Relaxed structures: amorphous SiO2/HfO2 with an oxide layer of 75% Nb and 25% In

Each slab has the added oxide between SiO2 below and HfO2 above. Learned potentials melted, quenched and relaxed it. DFT then relaxed only its middle, for up to 12 steps.

A slab (Hf24In2Nb6O114Si24), relaxed in r2SCAN:
170
Lattice="10.5 0 0 0 10.5 0 0 0 30" pbc="T T F"
O 9.397 2.346 5.469
O 0.727 4.237 5.502
O 8.346 4.826 5.476
O 1.41 1.772 5.938
Si 9.644 3.925 5.87
O 10.32 10.194 5.959
O 3.377 3.662 6.146
O 6.551 6.678 6.082
Si 10.37 1.303 6.255
Si 1.814 3.294 6.349
O 2.364 9.515 6.463
Si 7.235 5.285 6.592
O 6.019 4.172 6.737
O 4.699 8.564 6.687
Si 0.819 9.331 6.914
O 4.219 6.012 7.007
Si 4.443 4.417 7.13
Si 5.361 7.169 7.074
O 0.429 7.787 7.243
O 9.6 4.135 7.457
Si 3.451 9.07 7.592
O 9.992 1.498 7.836
O 1.483 3.366 7.947
O 7.773 5.666 8.102
O 2.749 7.837 8.429
O 0.869 9.965 8.414
Si 0.24 4.218 8.576
Si 1.226 7.245 8.591
O 5.928 7.349 8.602
O 4.053 10.207 8.594
O 4.112 3.984 8.654
O 0.948 5.666 8.687
Si 10.428 0.563 9.089
Si 7.014 6.303 9.322
O 8.997 10.457 9.506
O 7.583 2.285 9.709
O 0.4 7.84 9.816
O 6.486 10.27 9.755
O 9.696 3.988 9.86
Si 4.906 9.96 9.999
O 6.822 4.858 10.069
Si 7.737 0.734 10.171
Si 3.659 4.281 10.241
O 8.001 7.168 10.221
O 0.691 1.396 10.28
Si 8.071 3.745 10.315
O 2.288 3.438 10.598
O 3.536 5.914 10.582
O 4.432 8.509 10.617
O 4.628 0.564 11.145
Si 1.526 2.219 11.432
O 4.664 3.713 11.411
Si 3.549 7.36 11.386
Si 0.487 8.107 11.377
O 8.249 0.798 11.747
O 2.036 7.868 11.733
O 10.45 9.606 11.688
Si 8.295 7.328 11.787
O 8.044 3.746 11.89
O 9.896 7.115 12.107
O 7.895 8.848 12.094
O 2.531 1.227 12.29
Si 8.996 9.997 12.369
Si 4.036 0.723 12.627
O 0.684 2.822 12.68
O 7.362 6.414 12.693
O 4.146 7.243 12.89
Si 4.62 3.589 13.022
O 4.814 1.973 13.442
In 9.273 3.378 13.351
O 4.209 9.851 13.486
O 3.144 3.945 13.647
O 5.635 4.58 13.789
O 9.315 9.922 13.917
Si 4.435 8.322 14.098
O 0.262 4.73 14.378
Nb 6.762 6 14.442
O 8.55 1.905 14.496
O 5.872 7.806 14.625
O 8.253 4.876 14.712
Nb 1.682 3.541 14.796
O 3.361 8.192 15.361
O 8.486 7.209 15.476
Hf 9.582 8.928 15.514
O 2.948 1.962 15.63
O 0.476 2.192 15.575
O 0.614 7.385 15.679
O 0.91 9.983 15.746
Hf 9.788 5.71 15.896
O 5.384 0.109 16.047
O 6.606 2.629 16.137
Nb 4.938 1.875 16.189
Hf 8.529 1.934 16.347
O 6.065 5.635 16.277
O 1.913 4.519 16.363
O 8.678 10.3 16.541
Nb 1.961 8.482 16.624
Nb 1.552 1.076 16.789
O 9.17 3.871 16.951
O 4.427 3.677 17.172
O 2.695 10.16 17.367
Nb 5.653 4.944 17.894
O 10.217 6.102 17.939
O 0.041 8.788 17.88
O 10.399 1.153 18.02
In 5.669 9.996 18.038
O 4.717 1.378 18.064
O 7.538 1.022 18.25
O 2.187 2.266 18.259
O 4.039 5.903 18.29
O 2.187 7.651 18.308
Hf 2.484 4.373 18.38
O 7.452 6.017 18.385
O 7.266 8.874 18.633
Hf 9.038 9.985 18.624
Hf 8.976 4.644 18.816
O 6.798 3.681 18.918
O 0.656 4.009 19.206
O 4.509 8.912 19.314
Hf 0.323 7.289 19.446
Hf 3.756 1.763 19.828
Hf 0.355 2.108 19.836
O 3.723 3.68 19.767
Hf 7.343 2.038 19.919
Hf 3.825 7.224 19.855
Hf 7.492 7.322 19.899
O 9.274 8.484 20.026
O 9.047 3.151 20.113
O 9.144 0.723 20.32
O 2.014 6.215 20.292
O 5.645 6.362 20.326
O 1.995 0.93 20.404
O 5.612 1.008 20.406
O 9.15 6.043 20.352
O 0.341 2.055 22.014
O 3.846 2.051 22.012
O 7.347 2.053 22.012
O 0.339 7.306 22.026
O 3.846 7.303 22.024
O 7.347 7.305 22.025
O 0.349 4.779 22.22
O 3.849 4.777 22.215
O 7.35 4.778 22.217
O 0.347 10.026 22.212
O 3.848 10.024 22.209
O 7.349 10.025 22.212
Hf 2.098 0.64 22.495
Hf 5.6 0.639 22.495
Hf 9.097 0.643 22.498
Hf 2.098 5.892 22.509
Hf 5.6 5.891 22.509
Hf 9.098 5.895 22.512
Hf 0.348 3.303 23.601
Hf 3.849 3.302 23.598
Hf 7.349 3.302 23.6
Hf 0.347 8.559 23.608
Hf 3.848 8.558 23.604
Hf 7.348 8.557 23.607
O 2.097 2.009 23.966
O 5.598 2.008 23.967
O 9.097 2.01 23.972
O 2.102 4.45 24.032
O 5.598 4.449 24.031
O 9.1 4.451 24.033
O 2.095 7.263 23.979
O 5.597 7.262 23.981
O 9.095 7.263 23.987
O 2.099 9.705 24.026
O 5.597 9.705 24.027
O 9.098 9.706 24.029

A slab (Hf24In2Nb6O114Si24), relaxed in r2SCAN:
170
Lattice="10.5 0 0 0 10.5 0 0 0 30" pbc="T T F"
O 9.19 0.723 5.414
O 6.332 1.3 5.393
O 3.861 0.31 5.556
O 1.359 10.039 5.639
O 3.289 8.157 5.82
O 3.444 5.372 5.972
Si 7.74 1.018 6.167
Si 4.929 1.329 6.247
Si 2.856 9.693 6.202
Si 10.483 0.13 6.285
O 4.402 2.863 6.327
Si 3.821 6.833 6.599
O 5.456 6.79 6.616
Si 3.469 4.04 6.922
O 7.414 4.981 6.886
O 7.447 10.14 6.949
O 1.947 3.514 6.972
O 8.003 7.577 6.982
O 9.841 3.925 7.12
O 0.426 1.409 7.155
O 7.867 2.301 7.154
O 9.927 9.384 7.158
Si 6.879 6.454 7.311
Si 0.567 2.962 7.546
Si 8.284 3.799 7.582
Si 8.409 9.022 7.587
O 5.157 0.792 7.78
O 3.045 9.826 7.832
O 3.082 6.84 8.077
O 3.98 4.497 8.427
O 5.314 8.679 8.6
Si 4.472 10.071 8.606
O 6.716 6.516 8.93
O 0.556 2.949 9.164
O 8.104 3.951 9.173
Si 3.362 5.732 9.246
O 8.279 9.181 9.179
O 4.174 0.476 9.935
Si 7.616 5.4 9.883
O 2.111 5.049 10.024
Si 5.249 7.84 10.084
O 4.515 6.375 10.161
O 8.74 6.541 10.205
Si 1.43 3.587 10.39
Si 8.22 8.12 10.448
O 2.549 2.477 10.806
O 6.642 8.073 10.909
O 4.071 8.651 10.86
O 6.749 4.961 11.141
Si 3.38 1.123 11.173
O 1.385 8.144 11.166
O 9.254 8.623 11.577
O 0.48 3.962 11.668
Si 2.739 8.862 11.711
O 2.412 10.456 11.76
Si 0.123 8.035 12.214
O 4.421 1.453 12.357
O 10.46 6.462 12.576
Si 6.269 4.772 12.667
Si 0.581 5.021 12.9
O 4.752 5.366 12.88
O 6.207 3.191 13.039
O 3.021 8.232 13.19
O 2.136 5.151 13.326
O 0.53 8.919 13.522
Si 4.986 2.288 13.599
O 7.297 5.467 13.661
Si 3.599 4.881 13.905
O 3.824 3.301 14.176
O 10.214 4.468 14.17
O 7.49 8.381 14.311
Nb 2.047 8.737 14.738
O 5.488 1.402 14.837
O 3.64 9.793 15.19
O 3.777 5.666 15.353
O 1.44 7.114 15.383
Si 10.113 3.632 15.527
O 0.786 2.527 15.554
In 7.326 5.104 15.601
O 8.556 3.052 15.699
O 1.131 10.214 15.734
O 8.125 10.492 15.75
Nb 7.712 8.424 15.983
O 8.59 6.593 16.112
Hf 4.785 0.363 16.348
O 6.058 6.928 16.373
Nb 1.252 1.155 16.804
Nb 8.113 1.396 16.821
In 0.034 6.738 16.765
O 3.097 1.401 16.95
O 10.254 4.558 16.867
Nb 4.301 6.671 16.859
O 9.602 8.688 16.933
O 6.157 9.362 16.941
O 3.146 8.139 17.004
O 6.139 4.291 17.074
O 9.896 1.394 17.488
O 6.334 1.669 17.463
O 3.929 5.455 18.309
O 1.205 10.29 18.534
O 4.506 10.343 18.62
O 8.066 10.392 18.616
O 1.279 2.527 18.7
O 8.168 2.599 18.749
Nb 6.479 3.648 18.728
O 8.161 4.981 18.724
O 0.961 7.701 18.659
O 1.154 5.054 18.826
O 4.733 7.78 18.806
O 7.997 7.843 18.838
Hf 2.854 9.033 18.94
Hf 9.778 9.079 18.906
O 4.618 2.907 18.997
Hf 9.913 3.91 18.997
Hf 6.333 9.127 19.009
Hf 2.811 3.88 19.178
O 6.143 5.173 20.05
Hf 1.124 1.139 20.244
Hf 4.604 1.218 20.234
Hf 8.029 6.391 20.221
Hf 8.114 1.169 20.275
Hf 1.056 6.443 20.293
Hf 4.567 6.412 20.282
O 9.886 0.037 20.407
O 2.854 0.02 20.457
O 6.317 0.02 20.478
O 9.833 5.289 20.502
O 9.9 2.569 20.649
O 2.804 7.809 20.607
O 2.816 2.526 20.747
O 6.447 2.51 20.67
O 2.89 5.238 20.665
O 9.831 7.801 20.665
O 6.318 7.705 20.752
O 1.101 1.386 22.368
O 4.597 1.387 22.37
O 8.1 1.386 22.369
O 1.101 6.637 22.372
O 4.598 6.636 22.373
O 8.097 6.638 22.373
O 1.098 3.908 22.561
O 4.599 3.908 22.566
O 8.099 3.908 22.564
O 1.098 9.158 22.564
O 4.601 9.161 22.562
O 8.098 9.158 22.567
Hf 2.848 2.79 22.854
Hf 6.348 2.791 22.854
Hf 9.848 2.79 22.853
Hf 2.849 8.041 22.857
Hf 6.347 8.039 22.859
Hf 9.848 8.04 22.858
Hf 1.099 0.125 23.95
Hf 4.6 0.125 23.951
Hf 8.099 0.124 23.952
Hf 1.099 5.374 23.951
Hf 4.598 5.374 23.954
Hf 8.099 5.374 23.952
O 2.847 1.414 24.326
O 6.349 1.408 24.321
O 9.848 1.41 24.322
O 2.848 6.665 24.329
O 6.346 6.66 24.329
O 9.849 6.661 24.326
O 2.846 4.223 24.38
O 6.349 4.219 24.383
O 9.849 4.221 24.381
O 2.85 9.474 24.379
O 6.348 9.468 24.388
O 9.849 9.47 24.384

A slab (Hf24In2Nb6O114Si24), relaxed in r2SCAN:
170
Lattice="10.5 0 0 0 10.5 0 0 0 30" pbc="T T F"
O 3.067 4.83 5.422
O 5.625 4.54 5.542
O 4.667 7.1 5.49
O 2.52 8.545 5.617
O 5.421 1.825 5.803
O 1.335 2.779 5.832
Si 4.436 5.567 5.936
O 4.965 9.688 5.935
O 0.708 10.421 5.875
O 0.04 7.7 5.952
O 9.241 5.176 6.063
Si 4.02 8.399 6.226
O 3.071 0.876 6.323
O 7.597 3.036 6.301
Si 1.106 8.886 6.335
Si 1.522 1.25 6.438
Si 5.995 3.208 6.407
Si 2.011 4.146 6.464
Si 4.64 0.647 6.569
Si 10.241 6.297 6.73
O 1.077 5.396 6.918
Si 8.636 4.002 7.032
O 4.352 5.691 7.557
O 9.753 3.099 7.773
O 2.792 3.655 7.817
O 5.402 3.393 7.931
O 3.855 8.33 7.856
O 1.115 1.322 7.982
O 1.316 8.785 7.961
O 9.558 6.74 8.149
O 5.012 0.699 8.153
O 7.817 4.798 8.188
Si 4.153 4.334 8.416
Si 10.461 2.067 8.791
Si 2.661 8.774 8.879
Si 8.626 5.834 9.118
O 9.341 1.03 9.285
Si 4.083 0.86 9.536
O 2.966 10.187 9.553
O 3.261 2.229 9.888
O 7.553 6.703 9.928
O 2.45 7.559 9.924
O 4.245 4.512 10.008
O 0.536 2.858 10.119
O 9.441 4.964 10.251
O 1.908 4.937 10.621
Si 2.999 3.683 10.681
O 5.019 0.578 10.831
Si 8.983 1.042 10.862
O 6.195 8.653 10.879
O 7.576 0.363 11.031
Si 10.009 3.723 11.106
Si 1.94 6.548 11.089
Si 7.131 7.385 11.331
O 8.87 2.582 11.391
Si 6.21 10.164 11.409
O 0.416 6.992 11.48
O 10.164 0.185 11.559
O 8.503 7.892 12.063
O 3.092 3.195 12.226
O 6.287 6.489 12.35
O 2.833 6.714 12.372
O 0.11 4.104 12.577
Si 9.943 7.476 12.676
O 6.13 10.068 13.018
Si 0.137 10.423 13.077
O 1.683 0.504 13.212
In 4.563 6.779 13.306
O 0.05 8.828 13.402
Nb 2.898 1.905 13.588
O 9.735 6.256 13.755
O 9.727 0.849 14.019
Si 10.12 4.694 14.04
O 4.554 1.255 14.129
Si 5.916 0.406 14.365
O 8.947 3.642 14.549
O 4.228 5.216 14.571
O 7.138 1.355 14.796
O 3.924 8.13 14.78
O 2.355 2.821 14.967
O 0.612 4.643 15.326
Nb 8.881 1.933 15.403
O 5.756 9.835 15.564
O 0.168 1.959 16.231
O 5.546 3.521 16.249
O 2.486 10.087 16.244
Nb 4.569 5.074 16.335
Nb 3.964 8.963 16.364
O 8.992 10.391 16.408
O 5.643 6.591 16.608
Nb 1.399 3.546 16.773
In 0.557 10.415 16.947
O 8.243 2.49 17.208
O 2.788 4.846 17.163
Hf 7.13 10.016 17.237
O 2.905 7.707 17.421
O 2.534 2.205 17.457
O 5.853 0.987 17.585
O 5.452 8.786 17.786
Hf 6.181 2.804 18.01
O 0.272 3.619 18.349
O 7.923 8.386 18.363
O 5.343 4.914 18.485
Hf 6.105 6.967 18.587
O 0.592 8.683 18.626
O 8.033 0.417 18.893
O 0.58 0.864 18.869
O 7.931 5.924 18.882
O 0.718 6.158 18.906
O 3.771 10.375 18.99
Hf 9.311 2.063 19.106
Nb 2.271 7.318 19.139
Hf 9.473 7.317 19.195
Hf 3.017 1.696 19.294
O 4.687 2.783 19.542
O 4.17 6.897 19.477
O 7.453 3.008 19.588
O 2.401 3.479 20.236
Hf 4.203 4.742 20.235
Hf 0.749 4.569 20.316
O 6.204 8.329 20.334
Hf 0.655 9.98 20.401
Hf 7.876 4.687 20.488
O 2.373 8.621 20.505
Hf 4.488 9.41 20.506
Hf 7.686 9.771 20.468
O 9.627 3.409 20.612
O 9.448 8.632 20.652
O 2.399 5.902 20.8
O 5.927 0.324 20.923
O 9.469 0.7 20.899
O 6.012 5.521 20.909
O 9.529 5.963 20.868
O 2.269 0.709 20.951
O 0.714 4.681 22.545
O 4.211 4.679 22.546
O 7.711 4.68 22.544
O 0.713 9.931 22.543
O 4.211 9.929 22.544
O 7.713 9.93 22.541
O 0.714 1.958 22.737
O 4.213 1.957 22.738
O 7.712 1.957 22.737
O 0.714 7.207 22.738
O 4.213 7.206 22.741
O 7.714 7.206 22.737
Hf 2.463 0.844 23.028
Hf 5.962 0.844 23.027
Hf 9.463 0.844 23.026
Hf 2.462 6.093 23.03
Hf 5.963 6.093 23.029
Hf 9.464 6.093 23.028
Hf 0.714 3.429 24.127
Hf 4.213 3.428 24.129
Hf 7.713 3.429 24.128
Hf 0.713 8.68 24.128
Hf 4.214 8.679 24.128
Hf 7.714 8.679 24.125
O 2.46 4.724 24.504
O 5.963 4.725 24.503
O 9.463 4.722 24.501
O 2.461 9.974 24.501
O 5.964 9.975 24.5
O 9.461 9.973 24.498
O 2.464 2.282 24.552
O 5.963 2.283 24.552
O 9.463 2.282 24.551
O 2.463 7.533 24.553
O 5.965 7.534 24.551
O 9.463 7.532 24.553

A slab (Hf24In2Nb6O114Si24), relaxed in r2SCAN:
170
Lattice="10.5 0 0 0 10.5 0 0 0 29" pbc="T T F"
O 4.816 9.271 5.057
O 5.303 1.534 5.183
O 2.946 6.941 5.28
O 7.318 10.379 5.268
O 1.127 8.597 5.371
O 5.71 4.229 5.484
Si 5.718 0.02 5.63
O 1.994 0.681 5.7
O 0.053 6.23 5.847
O 5.503 6.865 5.765
Si 4.252 7.87 5.773
O 3.381 3.003 6.031
O 7.854 5.862 5.983
Si 1.434 7.113 5.966
O 9.991 10.393 5.974
O 0.699 2.908 6.14
Si 5.011 2.874 6.065
Si 1.025 9.971 6.199
Si 8.499 0.38 6.28
O 8.59 2.023 6.258
Si 6.28 5.552 6.271
Si 2.096 2.129 6.456
Si 9.253 5.872 6.815
Si 9.8 2.844 6.987
O 3.852 8.416 7.239
O 5.594 0.103 7.254
O 9.397 4.352 7.354
O 5.571 2.79 7.61
O 1.685 7.072 7.585
O 1.512 9.627 7.729
O 8.112 10.235 7.723
O 6.005 5.307 7.872
O 2.183 1.842 8.061
O 9.069 6.907 8.078
Si 2.499 8.381 8.121
O 10.091 1.973 8.324
Si 6.66 10.375 8.435
Si 5.738 3.947 8.748
Si 0.924 1.571 9.114
O 6.573 9.03 9.329
O 0.434 0.133 9.611
O 6.76 1.065 9.59
O 4.397 4.222 9.612
Si 9.466 6.862 9.64
O 2.73 8.295 9.704
O 6.95 3.608 9.752
O 10.49 8.095 9.769
O 10.266 5.572 10.187
O 1.043 2.349 10.536
O 8.12 7.171 10.471
Si 10.312 9.493 10.514
Si 7.347 2.246 10.555
Si 7.423 8.637 10.686
O 8.948 2.262 10.794
O 3.362 10.495 10.779
O 2.188 4.758 10.9
O 8.759 9.65 10.932
Si 3.669 4.152 11.046
Si 2.562 9.096 11.089
O 3.785 2.58 11.505
Si 0.743 5.254 11.458
Si 10.306 2.522 11.608
O 1.029 9.428 11.649
Si 3.808 1.044 11.928
O 6.471 8.662 11.913
O 6.759 2.302 12.071
O 0.022 4 12.224
O 4.382 4.993 12.235
O 3.17 8.275 12.344
O 0.916 6.498 12.464
O 5.146 0.502 12.658
O 10.377 1.458 12.857
O 2.672 0.821 13.076
In 5.017 8.869 13.258
O 5.986 6.618 13.666
Nb 1.092 0.441 13.925
Nb 6.236 1.901 13.908
Hf 1.808 7.421 13.982
Nb 4.716 5.298 14.097
O 5.623 3.654 14.307
O 0.801 9.17 14.312
O 2.812 5.603 14.457
O 7.869 1.773 14.758
O 3.539 8.254 14.833
O 6.51 8.967 14.757
O 4.971 1.136 15.077
O 8.357 6.209 15.28
Nb 6.788 7.32 15.446
O 1.607 1.218 15.474
O 0.487 6.729 15.576
O 5.093 6.265 15.835
O 0.081 3.577 15.887
Si 9.498 6.921 16.221
Nb 9.036 2.608 16.283
In 1.771 4.821 16.295
O 8.662 8.35 16.348
O 3.444 3.542 16.368
Hf 3.514 1.463 16.457
O 7.737 3.877 16.454
Hf 4.064 7.967 16.803
O 3.322 9.838 17.115
O 8.993 0.857 17.238
O 2.727 6.542 17.268
O 6.144 7.996 17.25
O 5.034 2.147 17.651
O 9.458 6.328 17.773
Hf 7.925 9.601 17.884
O 6.184 0.069 18.116
O 6.118 5.469 18.062
O 2.406 1.386 18.199
O 9.301 3.044 18.21
Hf 4.589 4.055 18.263
Hf 7.972 4.535 18.411
O 2.524 4.385 18.636
O 9.681 9.477 18.849
O 4.078 8.041 18.99
O 6.776 3.137 19.141
Hf 2.633 9.887 19.05
O 1.385 8.219 19.195
Hf 9.743 1.317 19.364
Nb 5.88 1.44 19.368
Hf 2.498 6.462 19.356
Hf 6.022 7.012 19.386
O 7.694 8.166 19.365
Hf 9.812 7.527 19.534
Hf 2.249 2.615 19.755
O 7.805 0.693 19.887
O 0.389 2.89 19.943
O 4.34 2.901 19.875
O 4.372 5.654 19.923
O 4.254 0.254 19.962
O 1.015 0.368 19.972
O 7.818 5.749 19.982
O 0.662 5.916 19.973
O 2.539 1.631 21.571
O 6.035 1.628 21.573
O 9.54 1.627 21.577
O 2.541 6.881 21.579
O 6.037 6.878 21.582
O 9.536 6.877 21.582
O 2.534 4.354 21.774
O 6.035 4.353 21.773
O 9.54 4.35 21.773
O 2.535 9.606 21.777
O 6.038 9.6 21.772
O 9.536 9.601 21.768
Hf 0.785 0.217 22.058
Hf 4.288 0.215 22.059
Hf 7.786 0.216 22.058
Hf 0.787 5.466 22.066
Hf 4.285 5.468 22.067
Hf 7.789 5.467 22.064
Hf 2.536 2.878 23.159
Hf 6.035 2.88 23.157
Hf 9.537 2.881 23.159
Hf 2.536 8.131 23.163
Hf 6.038 8.129 23.163
Hf 9.537 8.133 23.161
O 0.794 1.585 23.532
O 4.288 1.585 23.531
O 7.78 1.588 23.529
O 0.793 6.838 23.535
O 4.287 6.835 23.541
O 7.788 6.837 23.537
O 0.785 4.025 23.592
O 4.282 4.025 23.587
O 7.788 4.027 23.584
O 0.782 9.278 23.586
O 4.288 9.275 23.585
O 7.787 9.279 23.585

A slab (Hf24In2Nb6O114Si24), relaxed in r2SCAN:
170
Lattice="10.5 0 0 0 10.5 0 0 0 29" pbc="T T F"
O 3.835 1.949 5.002
O 5.42 7.312 5.001
O 4.566 9.791 5.084
O 4.214 4.76 5.249
O 7.179 9.641 5.162
O 2.009 0.063 5.435
O 2.869 7.014 5.54
O 0.617 8.298 5.492
O 9.753 10.49 5.494
Si 3.579 0.453 5.645
O 0.619 5.64 5.628
Si 5.799 8.831 5.567
Si 4.319 6.324 5.744
Si 3.627 3.347 5.848
O 7.817 1.751 5.851
Si 8.202 0.136 5.974
O 2.006 3.444 6.025
Si 0.658 9.84 5.99
O 9.778 3.491 6.136
Si 1.352 7.005 6.088
Si 0.667 4.243 6.458
Si 8.435 2.931 6.836
O 3.978 0.544 7.223
O 4.425 3.103 7.244
O 5.976 8.555 7.16
O 4.625 6.351 7.347
O 7.401 4.099 7.359
O 0.725 9.852 7.599
O 8.092 10.269 7.569
O 1.272 7.04 7.722
Si 4.677 1.736 8.082
O 0.771 4.534 8.056
O 8.822 2.155 8.203
Si 5.634 7.336 8.173
O 6.238 1.427 8.406
Si 7.788 0.97 8.617
O 6.863 6.361 8.623
Si 7.124 4.785 8.787
Si 1.371 5.851 8.845
Si 0.815 10.142 9.171
O 1.121 1.234 9.319
O 2.897 5.846 9.428
O 3.972 1.703 9.535
O 5.856 4.08 9.524
O 4.804 7.748 9.495
O 8.374 4.685 9.809
O 1.857 9.265 10.042
O 9.902 9.835 9.954
O 7.868 0.78 10.216
O 0.503 6.036 10.204
Si 3.88 6.735 10.395
O 0.961 3.609 10.603
Si 1.05 2.03 10.734
Si 9.182 0.333 11.034
Si 3.923 1.765 11.136
Si 5.511 4.306 11.107
O 4.821 5.744 11.245
Si 0.59 4.947 11.439
Si 8.188 5.138 11.373
O 10.205 1.497 11.466
O 7.814 6.696 11.524
O 3.109 7.598 11.5
O 2.376 1.695 11.591
O 4.532 3.167 11.643
Si 1.872 8.629 11.565
O 4.746 0.611 11.947
O 6.919 4.261 11.922
O 9.605 4.833 12.093
O 0.569 7.862 12.078
In 9.11 7.97 12.252
O 8.746 10.031 12.362
O 1.629 5.125 12.646
O 2.144 9.743 12.707
O 8.567 1.994 13.671
Nb 5.015 0.445 13.823
O 5.872 2.393 14.245
O 8.025 4.823 14.325
O 8.985 8.387 14.333
O 6.677 10.28 14.251
O 3.982 9.591 14.442
Hf 8.7 0.092 14.494
O 0.287 0.244 14.481
O 3.978 4.561 14.53
In 1.861 4.999 14.613
Nb 1.9 9.865 14.627
O 3.672 1.65 14.71
Nb 7.571 2.973 14.829
O 10.457 5.855 15.278
O 1.205 8.215 15.348
Nb 4.352 3.169 15.613
Si 8.94 5.315 15.563
Nb 9.888 8.018 15.952
O 8.004 1.409 16.06
O 2.41 0.058 16.298
O 2.433 3.848 16.277
O 6.114 3.627 16.37
O 8.793 3.93 16.416
O 8.374 6.641 16.353
O 9.1 9.725 16.431
O 3.852 2.225 17.737
Hf 7.943 0.404 17.947
O 9.893 7.835 17.895
Hf 7.48 3.702 18.04
O 4.231 8.46 17.999
O 6.46 1.809 18.118
O 3.834 5.602 18.116
Hf 2.567 0.378 18.189
O 1.318 1.992 18.2
O 6.533 5.575 18.165
O 1.41 5.675 18.2
O 7.076 8.983 18.233
Hf 2.476 3.823 18.314
O 1.738 8.92 18.33
Hf 7.964 7.039 18.54
Nb 2.912 7.266 18.635
O 8.855 2.29 18.701
O 8.909 5.108 18.79
O 9.473 10.469 19.208
O 4.115 0.186 19.498
Hf 5.158 1.958 19.587
Hf 0.124 8.872 19.616
Hf 5.474 9.017 19.58
Hf 0.001 1.812 19.667
Hf 5.197 5.418 19.662
Hf 0.056 5.644 19.682
O 3.936 3.702 19.817
O 0.998 3.746 20.015
O 6.522 3.706 20.006
O 1.325 0.22 20.103
O 6.586 0.232 20.116
O 1.427 7.234 20.147
O 4.013 7.199 20.142
O 6.552 7.211 20.098
O 9.293 7.308 20.125
O 0.166 1.964 21.768
O 5.412 1.98 21.767
O 0.17 5.467 21.769
O 5.415 5.47 21.767
O 0.163 8.973 21.762
O 5.413 8.968 21.759
O 2.69 1.974 21.966
O 7.94 1.974 21.961
O 2.693 5.471 21.962
O 7.945 5.468 21.956
O 2.69 8.973 21.955
O 7.937 8.969 21.966
Hf 1.575 0.222 22.248
Hf 6.828 0.222 22.248
Hf 1.578 7.222 22.246
Hf 6.827 7.217 22.248
Hf 1.577 3.722 22.254
Hf 6.824 3.722 22.251
Hf 9.411 5.468 23.349
Hf 4.161 8.971 23.343
Hf 9.414 8.969 23.347
Hf 4.161 1.973 23.352
Hf 9.412 1.969 23.35
Hf 4.163 5.472 23.352
O 0.204 0.217 23.722
O 5.454 0.223 23.715
O 0.204 3.717 23.724
O 5.455 3.725 23.726
O 0.205 7.224 23.716
O 5.455 7.222 23.719
O 3.014 0.22 23.774
O 8.265 0.223 23.775
O 3.014 3.725 23.783
O 8.263 3.722 23.778
O 3.014 7.226 23.773
O 8.264 7.215 23.775
